Relaxed point defects in ScInY2N4 (P2/c)

Each is one defect in a periodic cell, named by the atoms that it adds and removes. Nearby atoms may have rearranged, and its site needn't be the most stable one. Unless it was free, the lattice is the bulk crystal's, which may come from another functional.

One N vacancy (In8N31Sc8Y16, charge +3), relaxed in r2SCAN:
63
Lattice="-3.7893 6.7386 -5.5023 -3.7893 -6.7386 -5.5023 -11.5131 0 -0.0284" pbc="T T T"
Sc -13.826 0.811 -9.652
Sc -8.048 0.829 -9.663
Y -16.734 -0.841 -9.644
Y -10.877 -0.759 -9.567
N -10.007 -2.498 -8.264
N -12.931 -0.81 -8.288
N -15.688 0.786 -8.302
N -9.965 0.773 -8.299
N -12.886 2.494 -8.312
N -7.166 2.524 -8.258
N -15.766 -2.493 -8.231
N -7.202 -0.782 -8.241
In -9.11 2.367 -6.988
In -14.842 -4.243 -6.871
In -9.042 -4.197 -6.874
Y -11.944 -2.527 -6.908
Y -6.177 -2.533 -6.887
Sc -9.048 -0.856 -6.876
Sc -14.841 -0.828 -6.886
Y -11.964 0.843 -6.888
Y -6.181 0.851 -6.885
In -14.788 2.493 -6.916
Y -11.911 4.217 -6.885
Y -6.038 4.216 -6.947
N -13.881 -2.502 -5.566
N -8.131 -2.488 -5.554
N -13.869 4.241 -5.576
N -13.939 -5.954 -5.503
N -8.165 -5.992 -5.504
N -10.972 -4.25 -5.49
N -5.223 -4.25 -5.461
N -10.924 -0.785 -5.544
N -5.162 -0.777 -5.528
N -13.941 0.785 -5.501
N -8.17 0.812 -5.5
N -10.919 2.51 -5.488
N -5.254 2.519 -5.471
N -10.866 5.929 -5.547
N -5.198 5.93 -5.523
Y -12.902 -4.22 -4.17
Y -7.176 -4.198 -4.158
Y -7.179 -0.869 -4.168
Y -12.898 -0.838 -4.177
Sc -4.238 0.818 -4.186
In -10.041 -2.508 -4.144
In -4.277 -2.498 -4.118
Sc -10.041 0.83 -4.141
Y -12.935 2.525 -4.145
In -4.269 4.237 -4.14
Y -7.071 2.426 -4.046
In -10.176 4.235 -4.019
N -9.088 2.515 -2.85
N -11.891 0.791 -2.804
N -6.174 0.79 -2.788
N -3.359 2.491 -2.803
N -11.978 -2.493 -2.731
N -6.15 -2.496 -2.686
N -9.16 -0.784 -2.748
N -3.429 -0.8 -2.704
Sc -5.321 -0.642 -1.511
Sc -10.992 -0.815 -1.42
Y -8.188 0.848 -1.377
Y -2.386 0.833 -1.384

One N vacancy (In8N31Sc8Y16, charge +1), relaxed in r2SCAN:
63
Lattice="-3.7893 6.7386 -5.5023 -3.7893 -6.7386 -5.5023 -11.5131 0 -0.0284" pbc="T T T"
Sc -13.819 0.815 -9.654
Y -16.707 -0.851 -9.65
Y -10.906 -0.783 -9.588
Sc -8.053 0.837 -9.633
N -15.735 -2.495 -8.253
N -12.936 -0.783 -8.267
N -15.689 0.784 -8.303
N -9.934 0.79 -8.273
N -12.896 2.496 -8.316
N -7.125 2.507 -8.298
N -10.001 -2.499 -8.25
N -7.193 -0.782 -8.237
In -14.822 -4.228 -6.905
In -9.049 -4.213 -6.879
Y -11.937 -2.524 -6.911
Y -6.173 -2.53 -6.889
Sc -14.814 -0.833 -6.916
Sc -9.054 -0.812 -6.882
Y -6.178 0.846 -6.887
Y -11.938 0.851 -6.886
In -14.802 2.491 -6.909
In -9.052 2.537 -6.86
Y -11.943 4.209 -6.893
Y -6.095 4.203 -6.928
N -13.871 -2.497 -5.574
N -13.888 4.241 -5.567
N -10.906 5.952 -5.563
N -13.935 -5.959 -5.503
N -8.167 -5.982 -5.492
N -10.969 -4.245 -5.49
N -5.219 -4.244 -5.468
N -8.118 -2.499 -5.55
N -10.922 -0.79 -5.544
N -5.168 -0.787 -5.533
N -13.95 0.778 -5.505
N -8.17 0.785 -5.479
N -11.012 2.468 -5.482
N -5.246 2.504 -5.471
N -5.192 5.937 -5.522
Y -12.906 -4.217 -4.168
In -10.041 -2.507 -4.15
Y -7.179 -0.857 -4.156
Y -12.911 -0.842 -4.168
Sc -4.256 0.814 -4.169
In -10.024 4.224 -4.167
Y -7.158 -4.199 -4.138
In -4.276 -2.502 -4.132
Sc -10.052 0.825 -4.143
Y -12.922 2.529 -4.144
Y -7.128 2.458 -4.086
In -4.283 4.237 -4.132
N -11.903 0.781 -2.796
N -6.161 0.777 -2.776
N -9.089 2.478 -2.815
N -3.363 2.489 -2.793
N -11.979 -2.496 -2.737
N -6.198 -2.482 -2.718
N -9.173 -0.796 -2.743
N -3.421 -0.8 -2.72
Sc -5.322 -0.726 -1.469
Sc -11.015 -0.814 -1.407
Y -8.176 0.839 -1.388
Y -2.393 0.833 -1.379

One N vacancy (In8N31Sc8Y16, charge +2, atomic moments summing to 0.5 μB), loosely relaxed in r2SCAN:
63
Lattice="-3.7893 6.7386 -5.5023 -3.7893 -6.7386 -5.5023 -11.5131 0 -0.0284" pbc="T T T"
Y -16.724 -0.836 -9.652
Sc -8.057 0.827 -9.65
Y -10.895 -0.776 -9.587
Sc -13.823 0.814 -9.648
N -9.998 -2.496 -8.254
N -12.934 -0.802 -8.277
N -15.691 0.785 -8.3
N -9.955 0.779 -8.286
N -12.888 2.495 -8.307
N -7.147 2.51 -8.272
N -15.752 -2.493 -8.25
N -7.195 -0.785 -8.239
In -9.087 2.42 -6.951
In -14.838 -4.236 -6.886
In -9.051 -4.207 -6.879
Y -11.931 -2.523 -6.906
Y -6.169 -2.526 -6.883
Sc -14.83 -0.83 -6.901
Sc -9.051 -0.835 -6.884
Y -11.953 0.84 -6.888
Y -6.178 0.842 -6.88
In -14.796 2.493 -6.908
Y -11.923 4.219 -6.891
Y -6.07 4.21 -6.933
N -13.873 -2.501 -5.575
N -8.122 -2.494 -5.556
N -13.872 4.245 -5.575
N -10.881 5.939 -5.551
N -13.944 -5.955 -5.506
N -8.172 -5.983 -5.5
N -10.973 -4.247 -5.483
N -5.223 -4.245 -5.462
N -10.918 -0.785 -5.538
N -5.157 -0.781 -5.523
N -13.942 0.777 -5.503
N -8.173 0.802 -5.489
N -10.951 2.498 -5.488
N -5.246 2.507 -5.469
N -5.192 5.939 -5.525
Y -12.91 -4.221 -4.166
Y -7.173 -4.204 -4.154
Y -7.178 -0.865 -4.168
Y -12.904 -0.846 -4.17
Sc -4.241 0.82 -4.173
Y -12.933 2.524 -4.152
In -10.036 -2.508 -4.144
In -4.269 -2.502 -4.123
Sc -10.045 0.828 -4.137
Y -7.104 2.46 -4.076
In -10.118 4.233 -4.074
In -4.276 4.24 -4.142
N -11.899 0.789 -2.804
N -6.172 0.786 -2.785
N -9.092 2.503 -2.827
N -3.358 2.499 -2.796
N -11.975 -2.5 -2.736
N -6.169 -2.494 -2.702
N -9.162 -0.786 -2.744
N -3.423 -0.797 -2.714
Sc -5.313 -0.684 -1.493
Sc -11.012 -0.816 -1.419
Y -8.182 0.846 -1.375
Y -2.392 0.835 -1.38

One Y vacancy (In8N32Sc8Y15, charge -3), relaxed in r2SCAN:
63
Lattice="-3.7893 6.7386 -5.5023 -3.7893 -6.7386 -5.5023 -11.5131 0 -0.0284" pbc="T T T"
Y -16.702 -0.839 -9.658
Sc -8.049 0.836 -9.681
Y -10.948 -0.84 -9.644
Sc -13.847 0.842 -9.604
N -15.771 -2.495 -8.27
N -7.169 -0.786 -8.254
N -15.691 0.792 -8.332
N -9.925 0.786 -8.295
N -12.864 2.478 -8.317
N -7.129 2.52 -8.307
N -9.968 -2.489 -8.241
N -12.938 -0.784 -8.227
Y -6.166 4.267 -6.963
In -14.809 -4.235 -6.908
In -9.052 -4.231 -6.893
Y -6.157 -2.543 -6.901
Sc -9.035 -0.813 -6.907
Y -6.154 0.867 -6.891
In -14.812 2.504 -6.905
In -9.054 2.507 -6.893
Y -11.95 4.196 -6.888
Y -11.945 -2.472 -6.822
Sc -14.778 -0.82 -6.82
Y -11.956 0.803 -6.826
N -13.957 -2.578 -5.658
N -8.091 -2.504 -5.554
N -10.768 -0.778 -5.621
N -14.014 0.873 -5.592
N -5.169 5.954 -5.557
N -8.179 -5.951 -5.488
N -13.925 -5.945 -5.478
N -5.243 -4.261 -5.472
N -10.976 -4.219 -5.48
N -5.16 -0.786 -5.525
N -8.122 0.798 -5.514
N -10.974 2.469 -5.482
N -5.256 2.523 -5.484
N -13.85 4.246 -5.543
N -8.139 4.251 -5.542
N -10.94 5.95 -5.535
Y -12.915 -4.102 -4.157
Y -12.913 2.429 -4.157
In -4.267 4.218 -4.174
Y -7.156 -4.22 -4.14
In -10.103 -2.455 -4.137
In -4.214 -2.456 -4.145
Y -7.157 -0.844 -4.142
Sc -4.211 0.749 -4.134
Sc -10.105 0.754 -4.145
Y -7.155 2.531 -4.139
In -10.049 4.218 -4.109
N -9.16 -0.785 -2.759
N -6.193 0.799 -2.766
N -9.062 2.522 -2.805
N -3.339 2.466 -2.805
N -11.878 -2.578 -2.651
N -6.226 -2.505 -2.726
N -3.553 -0.778 -2.664
N -11.811 0.873 -2.72
Sc -11.05 -0.826 -1.494
Y -2.356 0.802 -1.451
Sc -5.279 -0.811 -1.372
Y -8.164 0.868 -1.387

One Sc vacancy (In8N32Sc7Y16, charge -3), relaxed in r2SCAN:
63
Lattice="-3.7893 6.7386 -5.5023 -3.7893 -6.7386 -5.5023 -11.5131 0 -0.0284" pbc="T T T"
Y -16.812 -0.798 -9.669
Y -10.845 -0.8 -9.628
Sc -13.828 0.821 -9.649
N -15.74 -2.479 -8.264
N -15.724 0.783 -8.315
N -12.906 2.495 -8.297
N -9.993 -2.488 -8.23
N -12.966 -0.785 -8.247
N -7.1 2.603 -8.217
N -7.166 -0.902 -8.138
N -10.087 0.775 -8.139
Sc -9.038 -0.779 -6.952
In -14.828 -4.272 -6.86
In -9.014 -4.227 -6.873
Y -11.931 -2.52 -6.897
Y -6.183 -2.526 -6.885
Sc -14.848 -0.821 -6.917
Y -11.97 0.847 -6.874
Y -6.251 0.844 -6.949
In -14.853 2.512 -6.919
In -9.04 2.469 -6.932
Y -11.938 4.218 -6.897
Y -6.173 4.214 -6.881
N -13.779 -5.962 -5.655
N -13.879 -2.497 -5.572
N -13.875 4.253 -5.563
N -5.188 5.838 -5.628
N -8.137 -5.954 -5.477
N -10.958 -4.245 -5.497
N -5.253 -4.137 -5.548
N -8.136 -2.521 -5.515
N -10.951 -0.795 -5.508
N -5.162 -0.772 -5.532
N -13.953 0.787 -5.486
N -8.174 0.787 -5.496
N -10.987 2.506 -5.466
N -5.219 2.479 -5.469
N -8.127 4.258 -5.528
N -10.903 5.954 -5.546
Y -13.037 -4.256 -4.186
Y -7.156 -0.86 -4.157
Y -7.15 2.541 -4.155
Y -7.038 -4.255 -4.104
In -4.282 -2.568 -4.131
In -10.038 -2.528 -4.145
Y -12.922 -0.859 -4.136
Sc -10.04 0.808 -4.146
Sc -4.284 0.819 -4.132
Y -12.928 2.543 -4.136
In -10.039 4.248 -4.145
In -4.282 4.318 -4.132
N -11.942 -2.523 -2.775
N -9.13 -0.794 -2.783
N -11.901 0.786 -2.796
N -6.122 0.785 -2.801
N -9.088 2.507 -2.826
N -3.344 2.479 -2.794
N -6.2 -2.494 -2.718
N -3.407 -0.772 -2.731
Sc -5.229 -0.822 -1.377
Y -8.108 0.847 -1.416
Sc -11.04 -0.781 -1.342
Y -2.314 0.844 -1.314

One Sc vacancy (In8N32Sc7Y16, charge -2, atomic moments summing to 0.8 μB), loosely relaxed in r2SCAN:
63
Lattice="-3.7893 6.7386 -5.5023 -3.7893 -6.7386 -5.5023 -11.5131 0 -0.0284" pbc="T T T"
Y -16.782 -0.8 -9.686
Y -10.846 -0.809 -9.635
Sc -13.83 0.823 -9.648
N -15.748 -2.478 -8.262
N -15.727 0.785 -8.318
N -12.898 2.491 -8.302
N -9.987 -2.488 -8.224
N -12.963 -0.785 -8.248
N -7.109 2.588 -8.218
N -7.171 -0.92 -8.136
N -10.065 0.774 -8.141
In -14.806 -4.266 -6.88
In -9.022 -4.233 -6.875
Y -11.935 -2.524 -6.899
Y -6.187 -2.526 -6.883
Sc -14.845 -0.822 -6.923
Sc -9.072 -0.786 -6.913
Y -11.978 0.845 -6.869
Y -6.238 0.866 -6.931
In -14.849 2.513 -6.923
In -9.038 2.478 -6.923
Y -11.938 4.219 -6.896
Y -6.175 4.216 -6.886
N -13.79 -5.961 -5.65
N -5.244 -4.104 -5.555
N -13.886 -2.496 -5.574
N -13.875 4.249 -5.561
N -5.188 5.837 -5.621
N -8.135 -5.952 -5.475
N -10.96 -4.244 -5.492
N -8.125 -2.52 -5.522
N -10.941 -0.795 -5.517
N -5.164 -0.77 -5.536
N -13.949 0.786 -5.497
N -8.176 0.785 -5.494
N -10.984 2.504 -5.469
N -5.216 2.472 -5.468
N -8.126 4.263 -5.528
N -10.907 5.954 -5.546
Y -13.036 -4.253 -4.186
Y -7.155 -0.855 -4.151
Y -7.154 2.54 -4.152
In -4.295 4.288 -4.155
Y -7.07 -4.253 -4.092
In -10.04 -2.529 -4.141
In -4.274 -2.545 -4.118
Y -12.917 -0.861 -4.138
Sc -10.04 0.815 -4.141
Sc -4.284 0.821 -4.134
Y -12.924 2.539 -4.137
In -10.036 4.252 -4.148
N -11.944 -2.521 -2.776
N -9.133 -0.796 -2.781
N -11.905 0.787 -2.793
N -6.123 0.786 -2.797
N -9.09 2.507 -2.829
N -3.342 2.485 -2.787
N -6.196 -2.498 -2.721
N -3.404 -0.767 -2.732
Sc -5.233 -0.824 -1.372
Y -8.107 0.848 -1.418
Sc -11.04 -0.788 -1.34
Y -2.327 0.827 -1.327

One In vacancy (In7N32Sc8Y16, charge -3), relaxed in r2SCAN:
63
Lattice="-3.7893 6.7386 -5.5023 -3.7893 -6.7386 -5.5023 -11.5131 0 -0.0284" pbc="T T T"
Y -10.93 -0.826 -9.672
Sc -13.826 0.819 -9.65
Y -16.724 -0.825 -9.63
Sc -8.067 0.943 -9.632
N -9.958 -2.492 -8.261
N -12.902 -0.777 -8.291
N -15.681 0.803 -8.322
N -9.932 0.808 -8.284
N -7.076 2.408 -8.272
N -12.917 2.499 -8.29
N -15.74 -2.494 -8.226
N -7.194 -0.805 -8.221
In -9.034 2.564 -6.97
Y -6.25 4.21 -6.971
In -9.012 -4.246 -6.891
Y -11.89 -2.523 -6.93
Sc -9.005 -0.808 -6.89
Y -11.93 0.844 -6.896
Y -6.167 0.844 -6.885
In -14.851 2.495 -6.905
Y -11.977 4.215 -6.871
In -14.828 -4.173 -6.821
Y -6.102 -2.528 -6.794
Sc -14.826 -0.866 -6.83
N -13.741 -2.471 -5.663
N -5.155 -0.706 -5.592
N -8.124 4.244 -5.566
N -5.158 5.931 -5.551
N -13.927 -5.931 -5.512
N -8.177 -5.933 -5.474
N -5.273 -4.333 -5.501
N -10.945 -4.24 -5.51
N -8.104 -2.486 -5.537
N -10.908 -0.782 -5.549
N -13.922 0.779 -5.504
N -8.168 0.78 -5.492
N -10.991 2.488 -5.467
N -5.22 2.521 -5.485
N -13.904 4.245 -5.533
N -10.963 5.96 -5.507
Y -12.978 -4.177 -4.178
Y -12.986 -0.88 -4.172
Y -7.134 2.511 -4.166
Y -7.091 -4.174 -4.113
In -10.037 -2.505 -4.148
Y -7.087 -0.883 -4.126
Sc -4.276 0.709 -4.129
Sc -10.036 0.81 -4.147
Y -12.934 2.51 -4.125
In -10.037 4.231 -4.147
In -4.28 4.241 -4.133
N -11.973 -2.486 -2.756
N -11.897 0.78 -2.799
N -6.144 0.776 -2.792
N -9.08 2.487 -2.83
N -3.34 2.52 -2.783
N -9.169 -0.781 -2.748
N -3.408 -0.709 -2.679
N -6.33 -2.47 -2.624
Sc -5.244 -0.872 -1.463
Sc -11.07 -0.808 -1.405
Y -8.14 0.843 -1.398
Y -2.393 0.84 -1.382

One In vacancy (In7N32Sc8Y16, charge -2, atomic moments summing to 0.8 μB), relaxed in r2SCAN:
63
Lattice="-3.7893 6.7386 -5.5023 -3.7893 -6.7386 -5.5023 -11.5131 0 -0.0284" pbc="T T T"
Y -10.937 -0.824 -9.666
Y -16.715 -0.827 -9.638
Sc -13.826 0.825 -9.649
Sc -8.072 0.901 -9.636
N -9.955 -2.492 -8.26
N -12.917 -0.777 -8.282
N -15.688 0.805 -8.321
N -9.931 0.803 -8.281
N -7.096 2.389 -8.263
N -12.909 2.5 -8.295
N -15.741 -2.495 -8.227
N -7.181 -0.807 -8.219
In -9.021 -4.245 -6.883
Y -11.884 -2.525 -6.929
Sc -14.796 -0.873 -6.854
Sc -9.012 -0.808 -6.882
Y -11.93 0.844 -6.892
Y -6.16 0.844 -6.888
In -14.841 2.493 -6.91
In -9.051 2.557 -6.95
Y -11.985 4.214 -6.867
Y -6.225 4.214 -6.947
In -14.812 -4.181 -6.845
Y -6.122 -2.526 -6.823
N -13.749 -2.471 -5.668
N -5.161 -0.693 -5.582
N -8.119 4.243 -5.568
N -5.168 5.933 -5.551
N -13.93 -5.936 -5.511
N -8.171 -5.929 -5.473
N -5.252 -4.347 -5.506
N -10.953 -4.241 -5.502
N -8.097 -2.487 -5.536
N -10.905 -0.781 -5.548
N -13.923 0.782 -5.506
N -8.169 0.78 -5.492
N -10.988 2.487 -5.464
N -5.22 2.516 -5.489
N -13.908 4.244 -5.534
N -10.947 5.962 -5.514
Y -12.968 -4.17 -4.195
Y -12.976 -0.879 -4.181
Y -7.143 2.509 -4.163
Y -7.102 -4.175 -4.098
In -10.036 -2.501 -4.147
Y -7.097 -0.875 -4.119
Sc -10.036 0.813 -4.147
Sc -4.281 0.753 -4.131
Y -12.924 2.511 -4.13
In -10.036 4.231 -4.149
In -4.28 4.241 -4.133
N -11.975 -2.488 -2.755
N -11.901 0.779 -2.8
N -6.146 0.781 -2.786
N -9.082 2.487 -2.832
N -3.34 2.518 -2.779
N -9.169 -0.781 -2.748
N -3.4 -0.691 -2.688
N -6.325 -2.469 -2.621
Sc -5.273 -0.881 -1.448
Sc -11.059 -0.801 -1.413
Y -8.141 0.844 -1.4
Y -2.402 0.842 -1.376

One interstitial N atom (In8N33Sc8Y16, charge +1, atomic moments summing to 1.6 μB), loosely relaxed in r2SCAN:
65
Lattice="-3.7893 6.7386 -5.5023 -3.7893 -6.7386 -5.5023 -11.5131 0 -0.0284" pbc="T T T"
Y -16.682 -0.848 -9.653
Y -10.977 -0.814 -9.658
Sc -13.825 0.836 -9.618
Sc -8.07 0.837 -9.627
N -15.69 0.796 -8.297
N -9.907 0.783 -8.279
N -12.882 2.486 -8.298
N -7.13 2.509 -8.303
N -15.743 -2.502 -8.24
N -10.022 -2.478 -8.233
N -12.96 -0.786 -8.24
N -7.192 -0.799 -8.236
Sc -9.066 -1.04 -7.07
In -9.088 2.685 -7.01
In -14.815 -4.232 -6.879
Y -11.973 -2.529 -6.875
Y -6.156 -2.531 -6.879
Sc -14.786 -0.822 -6.916
Y -11.866 0.818 -6.865
Y -6.085 0.848 -6.919
In -14.778 2.509 -6.918
Y -11.956 4.212 -6.89
Y -6.173 4.21 -6.88
In -9.031 -4.278 -6.839
N -8.119 -2.562 -5.562
N -13.899 -2.495 -5.567
N -13.853 4.249 -5.555
N -8.118 4.305 -5.559
N -13.918 -5.952 -5.493
N -8.171 -5.955 -5.497
N -10.975 -4.257 -5.479
N -5.221 -4.247 -5.472
N -11.032 -0.872 -5.526
N -5.194 -0.768 -5.521
N -8.573 0.23 -5.492
N -13.922 0.782 -5.505
N -7.986 1.33 -5.543
N -10.939 2.487 -5.49
N -5.177 2.509 -5.473
N -10.923 5.951 -5.536
N -5.162 5.953 -5.527
Y -12.908 -4.2 -4.154
In -10.046 -2.486 -4.16
In -4.254 -2.497 -4.166
Y -12.915 2.527 -4.153
In -10.025 4.217 -4.153
In -4.225 4.229 -4.187
Y -7.174 -4.23 -4.143
Y -12.924 -0.855 -4.141
Y -7.107 -0.89 -4.086
Sc -4.257 0.826 -4.134
Sc -10.125 0.843 -4.001
Y -7.019 2.63 -4.027
N -6.223 -2.472 -2.753
N -11.903 0.782 -2.785
N -6.15 0.798 -2.788
N -9.094 2.472 -2.815
N -3.336 2.491 -2.799
N -11.954 -2.5 -2.722
N -9.163 -0.785 -2.731
N -3.42 -0.786 -2.74
Sc -11.027 -0.839 -1.369
Sc -5.262 -0.802 -1.359
Y -8.135 0.841 -1.382
Y -2.377 0.836 -1.388

One interstitial N atom (In8N33Sc8Y16, charge +3), loosely relaxed in r2SCAN:
65
Lattice="-3.7893 6.7386 -5.5023 -3.7893 -6.7386 -5.5023 -11.5131 0 -0.0284" pbc="T T T"
Y -16.663 -0.853 -9.684
Y -10.97 -0.826 -9.668
Sc -13.811 0.835 -9.644
Sc -8.058 0.836 -9.591
N -15.607 0.78 -8.362
N -9.998 -2.499 -8.26
N -9.908 0.791 -8.251
N -12.864 2.498 -8.306
N -7.128 2.492 -8.288
N -15.734 -2.502 -8.243
N -12.923 -0.799 -8.244
N -7.183 -0.8 -8.238
Sc -9.071 -1.021 -7.055
In -9.105 2.706 -7.061
Y -5.901 0.85 -7.009
In -9.044 -4.26 -6.871
Y -11.952 -2.528 -6.887
Y -6.145 -2.52 -6.877
Sc -14.721 -0.846 -6.949
Y -11.864 0.838 -6.862
In -14.741 2.514 -6.942
Y -11.956 4.21 -6.891
Y -6.174 4.195 -6.888
In -14.86 -4.209 -6.824
N -7.825 0.753 -5.87
N -13.872 -2.484 -5.572
N -8.117 -2.457 -5.565
N -13.868 4.246 -5.571
N -8.126 4.191 -5.555
N -10.909 5.936 -5.558
N -13.936 -5.951 -5.492
N -8.169 -5.958 -5.497
N -10.96 -4.238 -5.5
N -10.902 -0.83 -5.539
N -5.181 -0.77 -5.522
N -13.918 0.789 -5.51
N -10.932 2.487 -5.464
N -5.219 2.469 -5.474
N -5.161 5.935 -5.515
N -5.218 -4.226 -5.444
N -8.771 0.706 -5.183
Y -12.883 -4.199 -4.182
Y -7.187 -4.223 -4.163
In -10.037 -2.487 -4.151
In -4.255 -2.477 -4.168
Y -12.986 2.541 -4.151
In -10.038 4.217 -4.157
In -4.255 4.222 -4.167
Y -7.092 -0.926 -4.074
Y -12.948 -0.845 -4.135
Sc -4.281 0.814 -4.137
Y -7.08 2.597 -4.065
Sc -10.266 0.889 -3.802
N -6.227 -2.456 -2.757
N -9.169 -0.776 -2.753
N -6.172 0.789 -2.806
N -9.094 2.474 -2.801
N -3.372 2.501 -2.792
N -11.953 -2.508 -2.733
N -3.413 -0.798 -2.741
N -12.009 0.787 -2.722
Sc -5.264 -0.794 -1.372
Y -8.132 0.835 -1.369
Y -2.411 0.843 -1.359
Sc -11.071 -0.856 -1.319

One interstitial N atom (In8N33Sc8Y16, charge -1), loosely relaxed in r2SCAN:
65
Lattice="-3.7893 6.7386 -5.5023 -3.7893 -6.7386 -5.5023 -11.5131 0 -0.0284" pbc="T T T"
Y -16.681 -0.862 -9.68
Y -10.929 -0.86 -9.627
Sc -13.799 0.811 -9.649
Sc -8.036 0.811 -9.616
N -15.585 0.773 -8.371
N -7.114 2.537 -8.365
N -9.992 -2.527 -8.277
N -12.913 -0.797 -8.262
N -7.149 -0.817 -8.307
N -12.876 2.501 -8.314
N -15.747 -2.49 -8.243
N -9.918 0.809 -8.25
Y -5.955 0.851 -6.99
In -9.053 2.604 -7.011
In -14.84 -4.217 -6.855
In -9.071 -4.211 -6.924
Y -11.896 -2.522 -6.913
Y -6.177 -2.505 -6.898
Sc -14.761 -0.859 -6.925
In -14.759 2.521 -6.908
Y -11.928 4.223 -6.908
Y -6.167 4.201 -6.886
Sc -9.001 -0.736 -6.822
Y -11.885 0.836 -6.85
N -7.71 0.839 -5.916
N -13.87 -2.501 -5.577
N -8.127 -2.456 -5.559
N -13.878 4.235 -5.555
N -8.136 4.204 -5.565
N -10.897 5.95 -5.558
N -13.934 -5.956 -5.487
N -8.173 -5.958 -5.495
N -10.95 -4.251 -5.502
N -5.232 -4.23 -5.469
N -11.046 -0.858 -5.508
N -5.083 -0.807 -5.544
N -13.912 0.794 -5.508
N -11.007 2.529 -5.481
N -5.152 2.508 -5.479
N -5.183 5.944 -5.508
N -8.678 0.649 -5.007
Y -12.899 -4.199 -4.187
Y -7.176 -4.209 -4.163
In -4.262 -2.485 -4.164
Y -12.941 -0.854 -4.154
Y -7.145 -0.814 -4.183
Y -7.234 2.448 -4.202
Y -12.937 2.526 -4.15
In -10.042 4.197 -4.15
In -10.056 -2.487 -4.145
Sc -4.272 0.834 -4.146
In -4.289 4.22 -4.129
Sc -10.196 0.799 -3.887
N -6.205 -2.478 -2.764
N -6.158 0.787 -2.807
N -3.361 2.495 -2.775
N -11.971 -2.519 -2.736
N -3.426 -0.79 -2.722
N -12.019 0.789 -2.726
N -9.177 2.503 -2.718
N -9.245 -0.834 -2.617
Sc -5.269 -0.801 -1.404
Y -8.138 0.833 -1.387
Y -2.402 0.842 -1.363
Sc -11.036 -0.867 -1.348

One interstitial N atom (In8N33Sc8Y16, charge -3), loosely relaxed in r2SCAN:
65
Lattice="-3.7893 6.7386 -5.5023 -3.7893 -6.7386 -5.5023 -11.5131 0 -0.0284" pbc="T T T"
Y -16.707 -0.83 -9.652
Sc -13.856 0.806 -9.743
Y -10.965 -0.853 -9.629
Sc -8.067 0.83 -9.649
N -15.802 -2.502 -8.284
N -7.16 -0.762 -8.258
N -15.688 0.808 -8.305
N -9.932 0.825 -8.331
N -12.885 2.515 -8.339
N -7.169 2.516 -8.284
N -9.951 -2.496 -8.217
N -12.956 -0.82 -8.228
In -9.057 -4.271 -6.906
In -14.827 -4.248 -6.911
Y -11.901 -2.535 -6.865
Y -6.189 -2.516 -6.898
Sc -14.796 -0.851 -6.897
Sc -9.084 -0.726 -6.893
Y -11.978 0.874 -6.935
Y -6.169 0.86 -6.895
In -14.836 2.512 -6.881
In -9.071 2.516 -6.888
Y -11.934 4.22 -6.879
Y -6.254 4.21 -6.854
N -14.137 -2.493 -5.661
N -10.746 -0.421 -5.717
N -10.841 -4.664 -5.648
N -8.095 -2.501 -5.56
N -8.121 -5.996 -5.508
N -13.938 -5.937 -5.503
N -5.256 -4.256 -5.496
N -5.214 -0.765 -5.534
N -13.951 0.789 -5.528
N -8.116 0.838 -5.496
N -10.994 2.539 -5.488
N -13.854 4.234 -5.513
N -8.168 4.236 -5.499
N -10.928 5.868 -5.547
N -5.198 5.99 -5.455
N -5.233 2.467 -5.413
N -11.702 -2.506 -4.773
Y -12.849 -4.181 -4.152
Y -7.137 -4.227 -4.154
Y -7.151 -0.831 -4.161
Sc -10.055 0.857 -4.237
In -9.829 -2.509 -4.091
In -4.291 -2.513 -4.141
Y -12.861 -0.865 -4.137
Sc -4.301 0.802 -4.15
Y -12.92 2.521 -4.147
Y -7.162 2.526 -4.116
In -10.051 4.232 -4.119
In -4.294 4.239 -4.123
N -9.154 -0.834 -2.79
N -6.134 0.746 -2.823
N -11.899 0.794 -2.783
N -9.113 2.497 -2.811
N -3.351 2.486 -2.788
N -6.204 -2.497 -2.733
N -3.432 -0.797 -2.727
N -12.041 -2.449 -2.295
Sc -11.083 -0.885 -1.355
Sc -5.283 -0.814 -1.4
Y -8.222 0.803 -1.429
Y -2.392 0.83 -1.382

One interstitial N atom (In8N33Sc8Y16, charge +2, atomic moments summing to 0.7 μB), loosely relaxed in r2SCAN:
65
Lattice="-3.7893 6.7386 -5.5023 -3.7893 -6.7386 -5.5023 -11.5131 0 -0.0284" pbc="T T T"
Y -16.664 -0.856 -9.68
Y -10.97 -0.824 -9.669
Sc -13.809 0.829 -9.644
Sc -8.052 0.842 -9.605
N -15.608 0.779 -8.362
N -9.996 -2.492 -8.258
N -9.908 0.794 -8.252
N -12.868 2.496 -8.307
N -7.123 2.516 -8.325
N -15.733 -2.502 -8.238
N -12.919 -0.797 -8.246
N -7.18 -0.791 -8.237
Sc -9.06 -0.994 -7.041
Y -5.918 0.849 -6.998
In -9.09 2.677 -7.047
In -9.045 -4.255 -6.872
Y -11.944 -2.527 -6.891
Y -6.146 -2.519 -6.88
Sc -14.731 -0.85 -6.936
Y -11.863 0.846 -6.855
In -14.745 2.513 -6.935
Y -11.952 4.212 -6.893
Y -6.178 4.199 -6.896
In -14.854 -4.216 -6.831
N -7.809 0.808 -5.882
N -13.858 -2.486 -5.581
N -8.116 -2.458 -5.561
N -13.883 4.241 -5.554
N -8.129 4.191 -5.555
N -10.905 5.942 -5.553
N -13.932 -5.951 -5.489
N -8.17 -5.957 -5.498
N -10.954 -4.237 -5.505
N -5.225 -4.232 -5.456
N -10.907 -0.825 -5.53
N -5.145 -0.788 -5.53
N -13.916 0.787 -5.509
N -10.978 2.513 -5.468
N -5.224 2.47 -5.477
N -5.172 5.936 -5.512
N -8.724 0.654 -5.122
Y -12.887 -4.199 -4.183
Y -7.183 -4.213 -4.158
In -4.258 -2.481 -4.167
Y -12.971 2.539 -4.158
In -10.044 4.209 -4.163
In -4.262 4.226 -4.163
In -10.04 -2.482 -4.139
Y -7.121 -0.894 -4.11
Y -12.945 -0.848 -4.137
Sc -4.28 0.807 -4.143
Y -7.089 2.59 -4.074
Sc -10.253 0.869 -3.824
N -6.226 -2.458 -2.76
N -6.173 0.786 -2.81
N -9.097 2.47 -2.805
N -3.377 2.504 -2.789
N -11.96 -2.512 -2.734
N -9.206 -0.8 -2.681
N -3.413 -0.791 -2.741
N -12.007 0.784 -2.729
Sc -5.269 -0.801 -1.39
Y -8.136 0.829 -1.371
Y -2.408 0.841 -1.363
Sc -11.049 -0.867 -1.329
